Relaxed structures from a DFT study of these cases:
- a single Cu adatom on bare TiN(111), ending in Ti
- a 2-atom Cu cluster on bare TiN(111), ending in Ti
- a 3-atom Cu cluster on bare TiN(111), ending in Ti
- a 4-atom Cu cluster on bare TiN(111), ending in Ti
- a 5-atom Cu cluster on bare TiN(111), ending in Ti
- a 6-atom Cu cluster on bare TiN(111), ending in Ti

They can include metastable forms and reference structures, such as a clean host or a free molecule. Learned potentials proposed many of the starting structures, and made any amorphous part.

A slab (Cu6N36O12Ti48), relaxed in PBEsol with the first 48 atoms held:
102
Lattice="10.3475 0 0 -5.1737 8.9612 0 0 0 26.7" pbc="T T F"
O 1.725 0 2
O 6.898 0 2
O -0.862 1.494 2
O 4.311 1.494 2
O 1.725 2.987 2
O 6.898 2.987 2
O -0.862 4.481 2
O 4.311 4.481 2
O -3.449 5.974 2
O 1.725 5.974 2
O -0.862 7.468 2
O 4.311 7.468 2
Ti 3.449 0 2.95
Ti 8.623 0 2.95
Ti 0.862 1.494 2.95
Ti 6.036 1.494 2.95
Ti -1.725 2.987 2.95
Ti 3.449 2.987 2.95
Ti 0.862 4.481 2.95
Ti 6.036 4.481 2.95
Ti -1.725 5.974 2.95
Ti 3.449 5.974 2.95
Ti -4.312 7.468 2.95
Ti 0.862 7.468 2.95
N 0 0 4.17
N 5.174 0 4.17
N 2.587 1.494 4.17
N 7.761 1.494 4.17
N 0 2.987 4.17
N 5.174 2.987 4.17
N -2.587 4.481 4.17
N 2.587 4.481 4.17
N 0 5.974 4.17
N 5.174 5.974 4.17
N -2.587 7.468 4.17
N 2.587 7.468 4.17
Ti 1.725 0 5.389
Ti 6.898 0 5.389
Ti -0.862 1.494 5.389
Ti 4.311 1.494 5.389
Ti 1.725 2.987 5.389
Ti 6.898 2.987 5.389
Ti -0.862 4.481 5.389
Ti 4.311 4.481 5.389
Ti -3.449 5.974 5.389
Ti 1.725 5.974 5.389
Ti -0.862 7.468 5.389
Ti 4.311 7.468 5.389
N 3.446 0.004 6.612
N 8.62 0.006 6.602
N 0.869 1.505 6.611
N 6.035 1.49 6.613
N -1.72 2.987 6.612
N 3.453 2.988 6.613
N 0.861 4.485 6.612
N 6.042 4.47 6.612
N -1.727 5.971 6.613
N 3.446 5.969 6.602
N -4.305 7.468 6.602
N 0.85 7.468 6.612
Ti 0.004 0.007 7.815
Ti 5.158 0.004 7.849
Ti 2.598 1.505 7.849
Ti 7.758 1.499 7.834
Ti 0.004 3.002 7.849
Ti 5.177 2.971 7.849
Ti -2.576 4.469 7.849
Ti 2.583 4.475 7.833
Ti -0.016 5.969 7.849
Ti 5.177 5.967 7.815
Ti -2.581 7.468 7.834
Ti 2.579 7.467 7.815
N 1.733 0.018 9.048
N -0.851 1.51 9.048
N 4.322 4.464 9.048
N 1.704 5.975 9.048
N 6.907 5.956 9.048
N 4.311 7.468 8.998
N 1.705 8.96 9.048
N 4.311 1.493 9.088
N 1.727 2.991 9.081
N 6.901 2.983 9.081
N -0.863 4.48 9.088
N -0.867 7.467 9.081
Ti 3.456 5.986 10.105
Ti 6.022 7.468 10.105
Ti 3.456 8.949 10.105
Ti 0.852 1.475 10.177
Ti 6.056 1.486 10.166
Ti 3.446 3.008 10.166
Ti 8.619 2.966 10.167
Ti 0.882 4.488 10.166
Ti 6.025 4.499 10.177
Ti -1.742 5.987 10.166
Ti 0.883 7.468 10.177
Ti -1.742 8.947 10.167
Cu 7.969 1.132 12.076
Cu 2.794 4.841 12.075
Cu 5.046 6.194 12.106
Cu -3.005 7.468 12.076
Cu 2.84 7.467 12.106
Cu 5.047 8.742 12.106

A slab (Cu6N36O12Ti48, net moment 1.1 μB), relaxed in PBEsol with the first 48 atoms held:
102
Lattice="10.3475 0 0 -5.1737 8.9612 0 0 0 26.7" pbc="T T F"
O 1.725 0 2
O 6.898 0 2
O -0.862 1.494 2
O 4.311 1.494 2
O 1.725 2.987 2
O 6.898 2.987 2
O -0.862 4.481 2
O 4.311 4.481 2
O -3.449 5.974 2
O 1.725 5.974 2
O -0.862 7.468 2
O 4.311 7.468 2
Ti 3.449 0 2.95
Ti 8.623 0 2.95
Ti 0.862 1.494 2.95
Ti 6.036 1.494 2.95
Ti -1.725 2.987 2.95
Ti 3.449 2.987 2.95
Ti 0.862 4.481 2.95
Ti 6.036 4.481 2.95
Ti -1.725 5.974 2.95
Ti 3.449 5.974 2.95
Ti -4.312 7.468 2.95
Ti 0.862 7.468 2.95
N 0 0 4.17
N 5.174 0 4.17
N 2.587 1.494 4.17
N 7.761 1.494 4.17
N 0 2.987 4.17
N 5.174 2.987 4.17
N -2.587 4.481 4.17
N 2.587 4.481 4.17
N 0 5.974 4.17
N 5.174 5.974 4.17
N -2.587 7.468 4.17
N 2.587 7.468 4.17
Ti 1.725 0 5.389
Ti 6.898 0 5.389
Ti -0.862 1.494 5.389
Ti 4.311 1.494 5.389
Ti 1.725 2.987 5.389
Ti 6.898 2.987 5.389
Ti -0.862 4.481 5.389
Ti 4.311 4.481 5.389
Ti -3.449 5.974 5.389
Ti 1.725 5.974 5.389
Ti -0.862 7.468 5.389
Ti 4.311 7.468 5.389
N 8.616 0 6.606
N 0.862 1.493 6.601
N 6.032 1.494 6.615
N 3.452 2.993 6.606
N 8.616 2.987 6.606
N 0.866 4.486 6.606
N 6.036 4.481 6.614
N -1.723 5.971 6.615
N 3.451 5.978 6.614
N -4.308 7.462 6.606
N 0.862 7.468 6.614
N -1.722 8.955 6.606
Ti 5.176 0.001 7.844
Ti 2.592 1.493 7.815
Ti 7.746 1.493 7.836
Ti -0.003 2.992 7.815
Ti 5.176 2.986 7.844
Ti -2.588 4.483 7.844
Ti 2.594 4.493 7.836
Ti -0.002 5.976 7.844
Ti 5.171 5.972 7.844
Ti -2.58 7.455 7.836
Ti 2.586 7.464 7.844
Ti 5.17 8.955 7.816
N 4.326 1.494 9.049
N 9.478 1.494 9.028
N 1.728 2.993 9.028
N -0.87 4.493 9.049
N 4.304 7.455 9.049
N -3.446 8.955 9.028
N 6.887 2.993 9.074
N 4.321 4.487 9.075
N 1.725 5.986 9.075
N 6.899 5.962 9.074
N -0.852 7.461 9.074
N 1.714 8.956 9.074
Ti 3.44 0.017 10.129
Ti 8.642 0 10.129
Ti 0.862 1.494 10.139
Ti -1.706 2.987 10.129
Ti 3.439 2.971 10.129
Ti 0.853 4.464 10.129
Ti -4.321 7.484 10.129
Ti 6.061 1.494 10.186
Ti 6.036 4.481 10.177
Ti -1.737 5.996 10.186
Ti 3.437 5.953 10.187
Ti 0.862 7.468 10.177
Cu 0.107 0.186 12.116
Cu 2.375 1.496 12.115
Cu 8.231 1.494 12.074
Cu 0.107 2.805 12.115
Cu 2.353 4.076 12.074
Cu -2.822 7.876 12.074

A slab (Cu6N36O12Ti48, net moment 2.5 μB), relaxed in PBEsol with the first 48 atoms held:
102
Lattice="10.3475 0 0 -5.1737 8.9612 0 0 0 26.7" pbc="T T F"
O 1.725 0 2
O 6.898 0 2
O -0.862 1.494 2
O 4.311 1.494 2
O 1.725 2.987 2
O 6.898 2.987 2
O -0.862 4.481 2
O 4.311 4.481 2
O -3.449 5.974 2
O 1.725 5.974 2
O -0.862 7.468 2
O 4.311 7.468 2
Ti 3.449 0 2.95
Ti 8.623 0 2.95
Ti 0.862 1.494 2.95
Ti 6.036 1.494 2.95
Ti -1.725 2.987 2.95
Ti 3.449 2.987 2.95
Ti 0.862 4.481 2.95
Ti 6.036 4.481 2.95
Ti -1.725 5.974 2.95
Ti 3.449 5.974 2.95
Ti -4.312 7.468 2.95
Ti 0.862 7.468 2.95
N 0 0 4.17
N 5.174 0 4.17
N 2.587 1.494 4.17
N 7.761 1.494 4.17
N 0 2.987 4.17
N 5.174 2.987 4.17
N -2.587 4.481 4.17
N 2.587 4.481 4.17
N 0 5.974 4.17
N 5.174 5.974 4.17
N -2.587 7.468 4.17
N 2.587 7.468 4.17
Ti 1.725 0 5.389
Ti 6.898 0 5.389
Ti -0.862 1.494 5.389
Ti 4.311 1.494 5.389
Ti 1.725 2.987 5.389
Ti 6.898 2.987 5.389
Ti -0.862 4.481 5.389
Ti 4.311 4.481 5.389
Ti -3.449 5.974 5.389
Ti 1.725 5.974 5.389
Ti -0.862 7.468 5.389
Ti 4.311 7.468 5.389
N 0.854 1.496 6.612
N 6.04 1.485 6.603
N -1.725 2.987 6.613
N 3.445 2.987 6.601
N 0.854 4.479 6.612
N 6.04 4.489 6.603
N -1.723 5.979 6.615
N 3.451 5.977 6.608
N -4.309 7.477 6.615
N 0.865 7.458 6.615
N -1.723 8.959 6.608
N 3.451 8.957 6.615
Ti 2.578 1.488 7.826
Ti 7.769 1.487 7.835
Ti -0.012 2.987 7.848
Ti 5.18 2.987 7.81
Ti -2.579 4.487 7.835
Ti 2.578 4.485 7.826
Ti 5.18 5.991 7.832
Ti -2.591 7.472 7.847
Ti 2.583 7.463 7.847
Ti 0.007 8.944 7.832
Ti -0.002 0.003 7.855
Ti -0.002 5.971 7.854
N 4.316 1.483 9.018
N 1.71 2.987 9.04
N 6.918 2.987 9.029
N 4.315 4.491 9.018
N 1.709 0.003 9.067
N 9.478 1.49 9.084
N -0.87 4.484 9.083
N -3.44 5.987 9.066
N 1.709 5.971 9.067
N -0.859 7.456 9.075
N 4.314 7.479 9.075
N 1.734 8.948 9.066
Ti 3.444 0.023 10.138
Ti 6.029 1.512 10.11
Ti 3.451 2.987 10.114
Ti 6.028 4.463 10.11
Ti 3.443 5.952 10.138
Ti 0.895 1.499 10.164
Ti 8.614 2.987 10.156
Ti 0.894 4.477 10.164
Ti -1.73 5.978 10.168
Ti 6.025 7.446 10.187
Ti 0.851 7.489 10.187
Ti 3.443 8.958 10.168
Cu 5.018 0.392 12.092
Cu 2.827 1.682 12.136
Cu 5.093 2.987 12.096
Cu 2.826 4.292 12.135
Cu 5.016 5.58 12.091
Cu 3.669 2.988 13.96

A slab (Cu6N36O12Ti48, net moment 2.6 μB), relaxed in PBEsol with the first 48 atoms held:
102
Lattice="10.3475 0 0 -5.1737 8.9612 0 0 0 26.7" pbc="T T F"
O 1.725 0 2
O 6.898 0 2
O -0.862 1.494 2
O 4.311 1.494 2
O 1.725 2.987 2
O 6.898 2.987 2
O -0.862 4.481 2
O 4.311 4.481 2
O -3.449 5.974 2
O 1.725 5.974 2
O -0.862 7.468 2
O 4.311 7.468 2
Ti 3.449 0 2.95
Ti 8.623 0 2.95
Ti 0.862 1.494 2.95
Ti 6.036 1.494 2.95
Ti -1.725 2.987 2.95
Ti 3.449 2.987 2.95
Ti 0.862 4.481 2.95
Ti 6.036 4.481 2.95
Ti -1.725 5.974 2.95
Ti 3.449 5.974 2.95
Ti -4.312 7.468 2.95
Ti 0.862 7.468 2.95
N 0 0 4.17
N 5.174 0 4.17
N 2.587 1.494 4.17
N 7.761 1.494 4.17
N 0 2.987 4.17
N 5.174 2.987 4.17
N -2.587 4.481 4.17
N 2.587 4.481 4.17
N 0 5.974 4.17
N 5.174 5.974 4.17
N -2.587 7.468 4.17
N 2.587 7.468 4.17
Ti 1.725 0 5.389
Ti 6.898 0 5.389
Ti -0.862 1.494 5.389
Ti 4.311 1.494 5.389
Ti 1.725 2.987 5.389
Ti 6.898 2.987 5.389
Ti -0.862 4.481 5.389
Ti 4.311 4.481 5.389
Ti -3.449 5.974 5.389
Ti 1.725 5.974 5.389
Ti -0.862 7.468 5.389
Ti 4.311 7.468 5.389
N 0.855 1.495 6.615
N 6.04 1.487 6.603
N -1.725 2.988 6.612
N 3.444 2.984 6.604
N 0.855 4.478 6.61
N 6.039 4.489 6.603
N -1.727 5.982 6.613
N 3.452 5.975 6.606
N -4.309 7.478 6.617
N 0.865 7.459 6.612
N -1.725 8.96 6.61
N 3.454 8.957 6.614
Ti 2.579 1.487 7.835
Ti 7.773 1.486 7.83
Ti -0.013 2.984 7.846
Ti 5.175 2.989 7.814
Ti -2.58 4.489 7.833
Ti 2.585 4.481 7.827
Ti -0.006 5.971 7.843
Ti 5.181 5.993 7.833
Ti 2.587 7.464 7.842
Ti 0.003 8.944 7.829
Ti 0 0.003 7.862
Ti -2.593 7.475 7.854
N 4.312 1.485 9.025
N 1.716 2.986 9.044
N 6.916 2.988 9.023
N 4.317 4.491 9.023
N 1.709 0.003 9.085
N 9.484 1.492 9.089
N -0.883 4.483 9.074
N -3.44 5.989 9.07
N 1.711 5.97 9.052
N -0.862 7.462 9.073
N 4.314 7.48 9.079
N 1.738 8.939 9.056
Ti 6.036 1.499 10.091
Ti 3.456 2.992 10.141
Ti 0.876 4.481 10.132
Ti 6.03 4.468 10.11
Ti 3.444 5.955 10.132
Ti 3.449 0.027 10.158
Ti 8.616 0.001 10.169
Ti 0.897 1.508 10.18
Ti 8.606 2.987 10.156
Ti -1.727 5.983 10.166
Ti 6.021 7.442 10.198
Ti 0.856 7.478 10.175
Cu 5.084 0.321 12.069
Cu 5.252 2.875 12.066
Cu 2.586 4.332 12.07
Cu 2.96 1.766 12.212
Cu 4.868 5.352 12.173
Cu 3.868 3.48 13.834

A slab (Cu6N36O12Ti48, net moment 3.4 μB), relaxed in r2SCAN+rVV10 with the first 48 atoms held:
102
Lattice="10.3475 0 0 -5.1737 8.9612 0 0 0 26.7" pbc="T T F"
O 1.725 0 2
O 6.898 0 2
O -0.862 1.494 2
O 4.311 1.494 2
O 1.725 2.987 2
O 6.898 2.987 2
O -0.862 4.481 2
O 4.311 4.481 2
O -3.449 5.974 2
O 1.725 5.974 2
O -0.862 7.468 2
O 4.311 7.468 2
Ti 3.449 0 2.95
Ti 8.623 0 2.95
Ti 0.862 1.494 2.95
Ti 6.036 1.494 2.95
Ti -1.725 2.987 2.95
Ti 3.449 2.987 2.95
Ti 0.862 4.481 2.95
Ti 6.036 4.481 2.95
Ti -1.725 5.974 2.95
Ti 3.449 5.974 2.95
Ti -4.312 7.468 2.95
Ti 0.862 7.468 2.95
N 0 0 4.17
N 5.174 0 4.17
N 2.587 1.494 4.17
N 7.761 1.494 4.17
N 0 2.987 4.17
N 5.174 2.987 4.17
N -2.587 4.481 4.17
N 2.587 4.481 4.17
N 0 5.974 4.17
N 5.174 5.974 4.17
N -2.587 7.468 4.17
N 2.587 7.468 4.17
Ti 1.725 0 5.389
Ti 6.898 0 5.389
Ti -0.862 1.494 5.389
Ti 4.311 1.494 5.389
Ti 1.725 2.987 5.389
Ti 6.898 2.987 5.389
Ti -0.862 4.481 5.389
Ti 4.311 4.481 5.389
Ti -3.449 5.974 5.389
Ti 1.725 5.974 5.389
Ti -0.862 7.468 5.389
Ti 4.311 7.468 5.389
N 3.448 0.003 6.627
N 8.62 0.005 6.617
N 0.867 1.502 6.627
N 6.035 1.491 6.627
N -1.722 2.987 6.627
N 3.452 2.987 6.627
N 0.861 4.483 6.627
N 6.041 4.472 6.627
N -1.726 5.972 6.627
N 3.446 5.97 6.617
N -4.306 7.468 6.617
N 0.852 7.468 6.627
Ti 0.004 0.007 7.844
Ti 5.178 5.968 7.844
Ti 2.58 7.468 7.844
Ti 5.165 0.001 7.873
Ti 2.591 1.501 7.873
Ti 7.757 1.5 7.857
Ti 0.004 2.995 7.873
Ti 5.178 2.98 7.873
Ti -2.582 4.473 7.873
Ti 2.583 4.475 7.857
Ti -0.009 5.974 7.873
Ti -2.58 7.468 7.857
N 4.311 7.468 9.031
N 1.732 0.017 9.072
N -0.851 1.509 9.072
N 4.312 1.494 9.101
N 1.726 2.99 9.101
N 6.9 2.985 9.101
N -0.862 4.481 9.101
N 4.323 4.466 9.072
N 1.706 5.977 9.072
N 6.906 5.957 9.072
N -0.866 7.468 9.101
N 1.706 8.959 9.072
Ti 0.856 1.482 10.239
Ti 6.049 1.489 10.225
Ti 3.446 3.001 10.225
Ti 8.62 2.974 10.225
Ti 0.876 4.485 10.225
Ti 6.029 4.493 10.239
Ti -1.735 5.984 10.225
Ti 3.454 5.983 10.16
Ti 0.876 7.468 10.24
Ti 6.026 7.468 10.16
Ti -1.735 8.952 10.225
Ti 3.454 8.953 10.16
Cu 7.969 1.133 12.138
Cu 2.795 4.842 12.138
Cu -3.003 7.468 12.138
Cu 5.046 6.196 12.168
Cu 2.843 7.468 12.167
Cu 5.046 8.739 12.167

A slab (Cu6N36O12Ti48, net moment 2.1 μB), relaxed in RPBE with the first 48 atoms held:
102
Lattice="10.3475 0 0 -5.1737 8.9612 0 0 0 26.7" pbc="T T F"
O 1.725 0 2
O 6.898 0 2
O -0.862 1.494 2
O 4.311 1.494 2
O 1.725 2.987 2
O 6.898 2.987 2
O -0.862 4.481 2
O 4.311 4.481 2
O -3.449 5.974 2
O 1.725 5.974 2
O -0.862 7.468 2
O 4.311 7.468 2
Ti 3.449 0 2.95
Ti 8.623 0 2.95
Ti 0.862 1.494 2.95
Ti 6.036 1.494 2.95
Ti -1.725 2.987 2.95
Ti 3.449 2.987 2.95
Ti 0.862 4.481 2.95
Ti 6.036 4.481 2.95
Ti -1.725 5.974 2.95
Ti 3.449 5.974 2.95
Ti -4.312 7.468 2.95
Ti 0.862 7.468 2.95
N 0 0 4.17
N 5.174 0 4.17
N 2.587 1.494 4.17
N 7.761 1.494 4.17
N 0 2.987 4.17
N 5.174 2.987 4.17
N -2.587 4.481 4.17
N 2.587 4.481 4.17
N 0 5.974 4.17
N 5.174 5.974 4.17
N -2.587 7.468 4.17
N 2.587 7.468 4.17
Ti 1.725 0 5.389
Ti 6.898 0 5.389
Ti -0.862 1.494 5.389
Ti 4.311 1.494 5.389
Ti 1.725 2.987 5.389
Ti 6.898 2.987 5.389
Ti -0.862 4.481 5.389
Ti 4.311 4.481 5.389
Ti -3.449 5.974 5.389
Ti 1.725 5.974 5.389
Ti -0.862 7.468 5.389
Ti 4.311 7.468 5.389
N 3.447 0.002 6.66
N 8.621 0.003 6.654
N 0.866 1.5 6.659
N 6.036 1.491 6.66
N -1.722 2.986 6.66
N 3.452 2.988 6.66
N 0.862 4.484 6.66
N 6.04 4.474 6.659
N -1.727 5.973 6.66
N 3.448 5.971 6.654
N -4.308 7.468 6.654
N 0.855 7.468 6.659
Ti 0.003 0.005 7.906
Ti 5.165 0.002 7.924
Ti 2.593 1.501 7.924
Ti 7.76 1.496 7.914
Ti 0.003 2.996 7.924
Ti 5.177 2.978 7.924
Ti -2.58 4.474 7.924
Ti 2.586 4.479 7.914
Ti -0.009 5.972 7.924
Ti 5.176 5.97 7.906
Ti -2.585 7.468 7.914
Ti 2.582 7.468 7.906
N 4.311 7.468 9.124
N 1.73 0.015 9.156
N -0.853 1.506 9.156
N 4.311 1.494 9.175
N 1.727 2.991 9.175
N 6.901 2.983 9.175
N -0.862 4.481 9.175
N 4.321 4.468 9.156
N 1.709 5.976 9.156
N 6.904 5.96 9.156
N -0.867 7.468 9.175
N 1.709 8.959 9.156
Ti 0.858 1.487 10.327
Ti 6.047 1.49 10.309
Ti 3.447 2.999 10.309
Ti 8.621 2.976 10.309
Ti 0.873 4.485 10.309
Ti 6.032 4.487 10.327
Ti -1.734 5.982 10.309
Ti 3.453 5.98 10.28
Ti 0.87 7.468 10.327
Ti 6.029 7.468 10.279
Ti -1.734 8.954 10.309
Ti 3.453 8.955 10.28
Cu 7.926 1.208 12.309
Cu 2.752 4.767 12.309
Cu 5.073 6.149 12.349
Cu -2.917 7.468 12.309
Cu 2.788 7.468 12.349
Cu 5.073 8.787 12.349

A slab (Cu6N36O12Ti48, net moment 4.7 μB), relaxed in r2SCAN+rVV10 with the first 48 atoms held:
102
Lattice="10.3475 0 0 -5.1737 8.9612 0 0 0 26.7" pbc="T T F"
O 1.725 0 2
O 6.898 0 2
O -0.862 1.494 2
O 4.311 1.494 2
O 1.725 2.987 2
O 6.898 2.987 2
O -0.862 4.481 2
O 4.311 4.481 2
O -3.449 5.974 2
O 1.725 5.974 2
O -0.862 7.468 2
O 4.311 7.468 2
Ti 3.449 0 2.95
Ti 8.623 0 2.95
Ti 0.862 1.494 2.95
Ti 6.036 1.494 2.95
Ti -1.725 2.987 2.95
Ti 3.449 2.987 2.95
Ti 0.862 4.481 2.95
Ti 6.036 4.481 2.95
Ti -1.725 5.974 2.95
Ti 3.449 5.974 2.95
Ti -4.312 7.468 2.95
Ti 0.862 7.468 2.95
N 0 0 4.17
N 5.174 0 4.17
N 2.587 1.494 4.17
N 7.761 1.494 4.17
N 0 2.987 4.17
N 5.174 2.987 4.17
N -2.587 4.481 4.17
N 2.587 4.481 4.17
N 0 5.974 4.17
N 5.174 5.974 4.17
N -2.587 7.468 4.17
N 2.587 7.468 4.17
Ti 1.725 0 5.389
Ti 6.898 0 5.389
Ti -0.862 1.494 5.389
Ti 4.311 1.494 5.389
Ti 1.725 2.987 5.389
Ti 6.898 2.987 5.389
Ti -0.862 4.481 5.389
Ti 4.311 4.481 5.389
Ti -3.449 5.974 5.389
Ti 1.725 5.974 5.389
Ti -0.862 7.468 5.389
Ti 4.311 7.468 5.389
N 0.855 1.494 6.627
N 6.04 1.487 6.62
N -1.724 2.987 6.628
N 3.446 2.987 6.617
N 0.855 4.481 6.627
N 6.04 4.487 6.62
N -1.724 5.978 6.63
N 3.451 5.976 6.623
N -4.31 7.475 6.629
N 0.864 7.461 6.629
N -1.723 8.959 6.623
N 3.45 8.958 6.63
Ti 5.178 2.987 7.839
Ti 10.346 -0.001 7.88
Ti 2.579 1.489 7.852
Ti 7.769 1.491 7.861
Ti -0.008 2.987 7.872
Ti -2.578 4.483 7.862
Ti 2.579 4.485 7.852
Ti -0.001 5.975 7.88
Ti 5.18 5.988 7.858
Ti -2.592 7.47 7.873
Ti 2.581 7.465 7.873
Ti 0.006 8.947 7.858
N 1.71 0.001 9.087
N 4.316 1.483 9.051
N 9.479 1.489 9.101
N 1.712 2.987 9.066
N 6.914 2.987 9.053
N -0.869 4.486 9.101
N 4.316 4.492 9.051
N -3.443 5.985 9.084
N 1.71 5.973 9.087
N -0.857 7.46 9.097
N 4.317 7.476 9.097
N 1.73 8.951 9.084
Ti 3.438 0.018 10.191
Ti 0.893 1.496 10.218
Ti 6.035 1.512 10.165
Ti 3.448 2.987 10.169
Ti 8.614 2.987 10.224
Ti 0.893 4.479 10.217
Ti 6.035 4.463 10.165
Ti -1.735 5.983 10.233
Ti 3.438 5.956 10.191
Ti 6.032 7.448 10.248
Ti 0.858 7.487 10.248
Ti 3.438 8.953 10.233
Cu 5.011 0.401 12.147
Cu 5.091 2.987 12.147
Cu 5.01 5.573 12.148
Cu 2.822 1.681 12.19
Cu 2.821 4.294 12.19
Cu 3.672 2.988 14.01

A slab (Cu6N36O12Ti48, net moment 4 μB), relaxed in RPBE with the first 48 atoms held:
102
Lattice="10.3475 0 0 -5.1737 8.9612 0 0 0 26.7" pbc="T T F"
O 1.725 0 2
O 6.898 0 2
O -0.862 1.494 2
O 4.311 1.494 2
O 1.725 2.987 2
O 6.898 2.987 2
O -0.862 4.481 2
O 4.311 4.481 2
O -3.449 5.974 2
O 1.725 5.974 2
O -0.862 7.468 2
O 4.311 7.468 2
Ti 3.449 0 2.95
Ti 8.623 0 2.95
Ti 0.862 1.494 2.95
Ti 6.036 1.494 2.95
Ti -1.725 2.987 2.95
Ti 3.449 2.987 2.95
Ti 0.862 4.481 2.95
Ti 6.036 4.481 2.95
Ti -1.725 5.974 2.95
Ti 3.449 5.974 2.95
Ti -4.312 7.468 2.95
Ti 0.862 7.468 2.95
N 0 0 4.17
N 5.174 0 4.17
N 2.587 1.494 4.17
N 7.761 1.494 4.17
N 0 2.987 4.17
N 5.174 2.987 4.17
N -2.587 4.481 4.17
N 2.587 4.481 4.17
N 0 5.974 4.17
N 5.174 5.974 4.17
N -2.587 7.468 4.17
N 2.587 7.468 4.17
Ti 1.725 0 5.389
Ti 6.898 0 5.389
Ti -0.862 1.494 5.389
Ti 4.311 1.494 5.389
Ti 1.725 2.987 5.389
Ti 6.898 2.987 5.389
Ti -0.862 4.481 5.389
Ti 4.311 4.481 5.389
Ti -3.449 5.974 5.389
Ti 1.725 5.974 5.389
Ti -0.862 7.468 5.389
Ti 4.311 7.468 5.389
N 3.451 -0.001 6.658
N 0.857 1.495 6.661
N 6.039 1.488 6.655
N -1.725 2.987 6.662
N 3.447 2.987 6.653
N 0.857 4.479 6.661
N 6.039 4.486 6.655
N -1.724 5.977 6.663
N 3.451 5.975 6.658
N -4.31 7.474 6.662
N 0.864 7.461 6.662
N 3.45 8.958 6.663
Ti -0.001 0.001 7.93
Ti 2.582 1.491 7.909
Ti 7.766 1.49 7.915
Ti -0.008 2.987 7.925
Ti 5.178 2.987 7.899
Ti -2.582 4.484 7.916
Ti 2.582 4.484 7.909
Ti -0.001 5.973 7.93
Ti 5.18 5.987 7.913
Ti -2.59 7.471 7.924
Ti 2.583 7.464 7.924
Ti 0.006 8.949 7.913
N 4.315 1.485 9.137
N 1.713 2.987 9.149
N 6.913 2.987 9.137
N 4.315 4.49 9.137
N 1.713 0.005 9.164
N 9.476 1.49 9.179
N -0.871 4.484 9.179
N -3.441 5.986 9.165
N 1.713 5.969 9.164
N -0.857 7.458 9.175
N 4.316 7.478 9.175
N 1.732 8.95 9.165
Ti 3.442 0.016 10.29
Ti 0.885 1.496 10.308
Ti 6.034 1.508 10.268
Ti 3.445 2.987 10.283
Ti 8.614 2.987 10.312
Ti 0.885 4.479 10.308
Ti 6.034 4.467 10.268
Ti -1.731 5.979 10.32
Ti 3.442 5.959 10.29
Ti 0.86 7.479 10.329
Ti 6.033 7.457 10.329
Ti 3.442 8.956 10.32
Cu 5.065 0.306 12.319
Cu 5.113 2.987 12.345
Cu 5.065 5.668 12.319
Cu 2.796 1.653 12.379
Cu 2.796 4.321 12.378
Cu 3.649 2.988 14.294
